Relaxed structures from a DFT study of the ligand transfer F* + Si(CH3)4 → CH3* + SiF(CH3)3, which hands CH3 to a top Al atom (originally bonded to 5 F) on α-AlF3(11-20)

They can include metastable forms and reference structures, such as a clean host or a free molecule. Learned potentials proposed many of the starting structures, and made any amorphous part.

A slab (Al32C4F96H12Si), relaxed in r2SCAN+rVV10 with the first 20 atoms held:
145
Lattice="11.8504 0 0 4.3882 11.694 0 0 0 27.5" pbc="T T F"
F 0.965 1.328 6.005
F 8.915 1.521 6.021
F 5.028 4.251 6.005
F 12.96 4.435 6.013
F 9.062 7.156 6.022
F 5.164 7.356 6.008
F 13.143 10.1 6.006
F 9.213 10.267 6
F 6.961 2.878 6.901
F 11.018 5.801 6.902
F 15.077 8.724 6.902
F 7.287 11.648 6.902
Al 1.901 1.391 7.354
Al 7.961 1.445 7.357
Al 5.964 4.315 7.354
Al 12.016 4.366 7.356
Al 10.017 7.234 7.358
Al 4.225 7.288 7.354
Al 8.283 10.21 7.353
Al 14.081 10.161 7.354
F 12.881 2.877 7.973
F 5.096 5.801 7.971
F 9.156 8.725 7.974
F 13.213 11.648 7.973
F 6.498 0.769 8.145
F 3.365 2.076 8.133
F 10.548 3.685 8.126
F 7.425 4.981 8.147
F 2.765 6.614 8.137
F 11.485 7.919 8.125
F 6.818 9.526 8.115
F 15.545 10.838 8.126
F 8.871 11.107 8.748
F 1.312 0.501 8.756
F 8.536 2.334 8.764
F 5.381 3.427 8.762
F 12.613 5.255 8.758
F 9.439 6.344 8.766
F 4.811 8.18 8.751
F 13.495 9.273 8.757
F 10.845 1.409 9.229
F 3.077 4.349 9.247
F 7.126 7.251 9.224
F 11.184 10.193 9.239
Al 3.959 2.859 9.671
Al 9.964 2.898 9.662
Al 8.013 5.771 9.673
Al 14.036 5.838 9.672
Al 6.24 8.746 9.654
Al 12.069 8.702 9.661
Al 16.127 11.616 9.661
Al 10.284 11.672 9.678
F 4.924 1.419 10.13
F 8.996 4.336 10.13
F 13.045 7.266 10.122
F 5.258 10.183 10.116
F 7.65 9.365 10.549
F 7.293 0.613 10.6
F 2.544 2.235 10.567
F 11.383 3.523 10.551
F 6.629 5.151 10.625
F 3.582 6.456 10.601
F 10.659 8.079 10.563
F 14.723 10.994 10.577
F 0.501 0.77 11.145
F 5.622 7.894 11.121
F 9.642 10.826 11.147
F 9.337 2.062 11.154
F 4.595 3.691 11.168
F 13.408 4.999 11.155
F 8.632 6.608 11.161
F 12.689 9.535 11.153
F 11.019 5.804 11.579
F 15.066 8.72 11.593
F 7.256 11.634 11.588
F 6.974 2.895 11.67
Al 1.918 1.388 12.039
Al 11.991 4.365 12.031
Al 10.046 7.244 12.045
Al 7.936 1.434 12.081
Al 5.987 4.328 12.107
Al 4.233 7.321 12.078
Al 8.219 10.185 12.069
Al 14.101 10.152 12.061
F 12.884 2.884 12.475
F 5.1 5.816 12.521
F 9.147 8.711 12.491
F 13.215 11.638 12.495
F 10.564 3.782 12.926
F 6.801 9.563 12.926
F 6.522 0.862 13.01
F 3.343 1.964 12.951
F 2.816 6.73 13.01
F 11.473 7.809 12.958
F 15.532 10.71 12.977
F 7.371 4.898 13.106
F 4.83 8.153 13.547
F 8.822 11.023 13.549
F 1.345 0.64 13.584
F 8.542 2.195 13.617
F 5.373 3.543 13.638
F 12.549 5.15 13.578
F 9.494 6.448 13.587
F 13.507 9.38 13.603
F 10.862 1.395 13.701
F 3.033 4.329 13.741
F 11.153 10.169 13.765
F 7.09 7.201 13.953
Al 10.029 2.876 14.336
Al 14.008 5.808 14.349
Al 16.134 11.631 14.348
Al 3.906 2.837 14.365
Al 12.041 8.699 14.367
Al 10.262 11.645 14.378
Al 8.103 5.789 14.454
Al 6.306 8.771 14.51
F 4.891 1.405 14.827
F 9.036 4.285 14.82
F 13.044 7.257 14.817
F 5.329 10.271 14.846
F 7.683 9.274 15.328
F 11.03 2.957 15.642
H 4.882 7.101 15.745
F 11.155 8.623 15.75
F 15.195 11.58 15.703
F 3.019 2.83 15.751
F 3.014 5.799 15.762
F 11.157 11.69 15.759
F 7.634 5.917 16.032
C 5.367 7.792 16.431
H 6.458 7.753 16.437
H 4.93 8.79 16.438
H 4.482 4.779 17.515
H 6.211 4.989 17.872
H 14.367 7.146 17.877
C 5.2 5.261 18.182
Si 4.971 7.107 18.187
C 3.217 7.586 18.589
H 14.934 8.67 18.577
H 7.208 7.685 19.081
H 5.038 4.861 19.186
C 6.177 7.936 19.343
H 6.08 9.024 19.314
H 2.942 7.232 19.586
H 6.01 7.617 20.374

A slab (Al32C4F96H12Si), relaxed in r2SCAN+rVV10 with the first 20 atoms held:
145
Lattice="11.8504 0 0 4.3882 11.694 0 0 0 27.5" pbc="T T F"
F 0.965 1.328 6.005
F 8.915 1.521 6.021
F 5.028 4.251 6.005
F 12.96 4.435 6.013
F 9.062 7.156 6.022
F 5.164 7.356 6.008
F 13.143 10.1 6.006
F 9.213 10.267 6
F 6.961 2.878 6.901
F 11.018 5.801 6.902
F 15.077 8.724 6.902
F 7.287 11.648 6.902
Al 1.901 1.391 7.354
Al 7.961 1.445 7.357
Al 5.964 4.315 7.354
Al 12.016 4.366 7.356
Al 10.017 7.234 7.358
Al 4.225 7.288 7.354
Al 8.283 10.21 7.353
Al 14.081 10.161 7.354
F 12.881 2.877 7.973
F 5.096 5.801 7.971
F 9.156 8.725 7.974
F 13.213 11.649 7.973
F 6.497 0.768 8.144
F 3.365 2.076 8.134
F 10.548 3.686 8.126
F 7.425 4.982 8.147
F 2.765 6.613 8.136
F 11.485 7.918 8.125
F 6.818 9.526 8.116
F 15.546 10.838 8.126
F 8.871 11.107 8.749
F 1.313 0.501 8.757
F 8.537 2.334 8.764
F 5.381 3.427 8.762
F 12.613 5.254 8.758
F 9.44 6.345 8.766
F 4.812 8.18 8.751
F 13.495 9.272 8.757
F 10.847 1.41 9.229
F 3.076 4.348 9.248
F 7.127 7.252 9.225
F 11.184 10.192 9.239
Al 3.96 2.858 9.672
Al 9.965 2.899 9.662
Al 8.013 5.771 9.673
Al 14.037 5.837 9.672
Al 6.24 8.747 9.654
Al 12.069 8.701 9.66
Al 16.128 11.616 9.66
Al 10.284 11.671 9.677
F 4.924 1.419 10.131
F 8.995 4.337 10.13
F 13.046 7.266 10.122
F 5.257 10.183 10.116
F 7.649 9.367 10.55
F 7.295 0.613 10.595
F 2.546 2.234 10.569
F 11.382 3.525 10.552
F 6.628 5.153 10.624
F 3.583 6.456 10.599
F 10.66 8.077 10.564
F 14.722 10.996 10.576
F 0.501 0.77 11.145
F 5.623 7.894 11.122
F 9.642 10.826 11.147
F 9.338 2.061 11.154
F 4.595 3.691 11.169
F 13.407 4.999 11.155
F 8.632 6.607 11.162
F 12.688 9.534 11.153
F 11.019 5.804 11.582
F 15.067 8.722 11.591
F 7.255 11.634 11.593
F 6.976 2.898 11.666
Al 1.918 1.389 12.041
Al 11.991 4.365 12.034
Al 10.046 7.244 12.046
Al 7.935 1.434 12.077
Al 5.988 4.329 12.106
Al 4.234 7.322 12.078
Al 8.219 10.184 12.072
Al 14.101 10.153 12.058
F 12.883 2.884 12.475
F 5.098 5.816 12.521
F 9.148 8.711 12.491
F 13.212 11.637 12.494
F 10.564 3.78 12.929
F 6.804 9.56 12.929
F 6.516 0.865 12.999
F 3.34 1.965 12.958
F 2.812 6.731 13.002
F 11.471 7.809 12.962
F 15.531 10.709 12.975
F 7.371 4.9 13.105
F 1.341 0.644 13.587
F 8.536 2.192 13.615
F 5.375 3.544 13.637
F 12.55 5.15 13.58
F 9.494 6.447 13.588
F 4.83 8.15 13.55
F 13.508 9.381 13.602
F 8.825 11.023 13.55
F 10.855 1.391 13.701
F 3.031 4.328 13.741
F 11.152 10.169 13.765
F 7.087 7.198 13.961
Al 10.023 2.871 14.336
Al 14.013 5.811 14.345
Al 16.131 11.629 14.347
Al 3.91 2.84 14.368
Al 12.044 8.702 14.368
Al 10.267 11.65 14.372
Al 8.104 5.788 14.455
Al 6.308 8.772 14.516
F 4.888 1.403 14.829
F 9.031 4.28 14.819
F 13.044 7.255 14.817
F 5.33 10.274 14.84
F 7.687 9.277 15.328
F 11.022 2.946 15.645
F 6.797 0.023 15.738
F 3.04 5.821 15.745
F 15.195 11.572 15.704
F 3.044 2.854 15.766
H 4.806 7.208 15.772
F 11.173 8.639 15.76
F 7.652 5.921 16.038
H 6.466 7.679 16.424
C 5.385 7.829 16.451
H 5.054 8.866 16.506
H 4.477 4.82 17.523
H 6.203 5.023 17.89
H 14.375 7.198 17.871
C 5.192 5.298 18.195
Si 4.974 7.145 18.202
C 3.22 7.638 18.587
H 14.943 8.723 18.567
H 7.208 7.696 19.121
H 5.024 4.896 19.197
H 6.098 9.052 19.331
C 6.178 7.963 19.367
H 2.933 7.292 19.583
H 5.992 7.653 20.398

A slab (Al32CF95H3), relaxed in r2SCAN+rVV10 with the first 20 atoms held:
131
Lattice="11.8504 0 0 4.3882 11.694 0 0 0 27.5" pbc="T T F"
F 0.965 1.328 6.005
F 8.915 1.521 6.021
F 5.028 4.251 6.004
F 12.96 4.435 6.013
F 9.062 7.156 6.022
F 5.164 7.356 6.008
F 13.143 10.1 6.006
F 9.213 10.267 6
F 6.961 2.878 6.901
F 11.018 5.801 6.902
F 15.077 8.724 6.902
F 7.287 11.648 6.902
Al 1.901 1.391 7.354
Al 7.961 1.445 7.357
Al 5.964 4.315 7.354
Al 12.016 4.366 7.356
Al 10.017 7.234 7.358
Al 4.225 7.288 7.354
Al 8.283 10.21 7.353
Al 14.081 10.161 7.354
F 12.882 2.877 7.973
F 5.094 5.801 7.971
F 9.153 8.725 7.973
F 13.212 11.648 7.974
F 6.493 0.764 8.124
F 3.366 2.071 8.126
F 10.554 3.692 8.137
F 7.428 4.994 8.126
F 2.763 6.611 8.136
F 11.484 7.915 8.125
F 6.821 9.533 8.136
F 15.545 10.841 8.128
F 1.314 0.5 8.757
F 8.547 2.333 8.762
F 5.374 3.424 8.755
F 12.603 5.255 8.759
F 9.434 6.347 8.763
F 4.809 8.177 8.76
F 13.492 9.27 8.755
F 8.873 11.103 8.753
F 10.856 1.419 9.238
F 3.063 4.34 9.235
F 7.119 7.263 9.239
F 11.181 10.185 9.231
Al 3.949 2.85 9.661
Al 9.974 2.911 9.672
Al 8.007 5.773 9.664
Al 14.026 5.828 9.669
Al 6.23 8.749 9.671
Al 12.067 8.696 9.662
Al 16.127 11.621 9.664
Al 10.298 11.676 9.659
F 4.931 1.416 10.118
F 8.986 4.341 10.126
F 13.046 7.264 10.123
F 5.255 10.187 10.124
F 7.321 0.605 10.564
F 2.543 2.222 10.569
F 11.373 3.533 10.595
F 6.594 5.15 10.563
F 3.578 6.448 10.59
F 10.657 8.067 10.564
F 7.638 9.371 10.581
F 14.723 10.99 10.571
F 12.69 9.537 11.148
F 9.672 10.841 11.147
F 0.51 0.765 11.152
F 9.352 2.073 11.156
F 4.57 3.686 11.15
F 13.406 4.993 11.154
F 8.628 6.61 11.153
F 5.6 7.917 11.162
F 6.963 2.879 11.58
F 11.016 5.796 11.615
F 15.066 8.715 11.623
F 7.28 11.64 11.599
Al 7.94 1.448 12.049
Al 1.92 1.386 12.056
Al 5.982 4.308 12.05
Al 12.012 4.375 12.085
Al 10.037 7.233 12.056
Al 4.196 7.279 12.079
Al 8.269 10.214 12.059
Al 14.096 10.161 12.061
F 12.898 2.878 12.495
F 5.105 5.798 12.497
F 9.154 8.725 12.487
F 13.217 11.658 12.485
F 6.511 0.88 12.948
F 7.42 4.885 12.938
F 11.462 7.818 12.946
F 3.358 1.941 12.956
F 10.593 3.797 13.007
F 2.8 6.701 13.019
F 6.854 9.644 12.987
F 15.526 10.736 12.965
F 1.336 0.61 13.595
F 8.514 2.232 13.591
F 5.418 3.512 13.583
F 12.608 5.152 13.608
F 9.454 6.456 13.597
F 4.793 8.067 13.613
F 13.509 9.399 13.598
F 8.854 10.998 13.595
F 7.14 7.276 13.747
F 11.185 10.2 13.706
F 10.856 1.423 13.768
F 3.101 4.322 13.772
Al 7.978 5.772 14.35
Al 12.032 8.714 14.35
Al 3.944 2.834 14.353
Al 9.968 2.9 14.387
Al 6.251 8.749 14.377
Al 16.11 11.624 14.368
Al 10.329 11.674 14.35
Al 2.21 5.825 14.464
F 4.955 1.41 14.819
F 8.979 4.353 14.83
F 13.017 7.305 14.819
F 5.27 10.197 14.824
F 6.959 5.655 15.642
F 6.895 0.033 15.69
F 3.016 2.724 15.711
F 11.046 8.665 15.669
F 15.173 11.538 15.716
F 10.827 2.915 15.787
F 7.111 8.742 15.777
H 4.207 5.624 16.043
C 3.136 5.825 16.155
H 3.033 6.774 16.684
H 2.754 5.043 16.817
